Relaxed structures from a DFT study of gaseous RhF(NH2); name: amidofluororhodium

They can include metastable forms and fragments. An ion may have rearranged or come apart. Learned potentials proposed many of the starting structures.

The neutral form of RhF(NH2) (1 F, 2 H, 1 N and 1 Rh atoms, quartet), relaxed in ωB97X-D3(BJ):
5
pbc="F F F"
Rh -0.679 0.723 -0.174
F -2.193 1.789 -0.527
N 0.685 -0.572 0.167
H 0.538 -1.571 0.137
H 1.649 -0.369 0.397

The cation of RhF(NH2) (1 F, 2 H, 1 N and 1 Rh atoms, charge +1, triplet), relaxed in ωB97X-D3(BJ):
5
pbc="F F F"
Rh -0.343 0.482 -1.159
F -1.607 1.355 -0.173
N 0.562 -0.481 0.102
H 0.157 -1.329 0.503
H 1.23 -0.027 0.727

The anion of RhF(NH2) (1 F, 2 H, 1 N and 1 Rh atoms, charge -1, triplet), relaxed in ωB97X-D3(BJ):
5
pbc="F F F"
Rh -0.674 0.645 -0.361
F -2.105 1.884 -0.953
N 0.66 -0.734 0.162
H 0.478 -1.313 0.972
H 1.642 -0.482 0.179
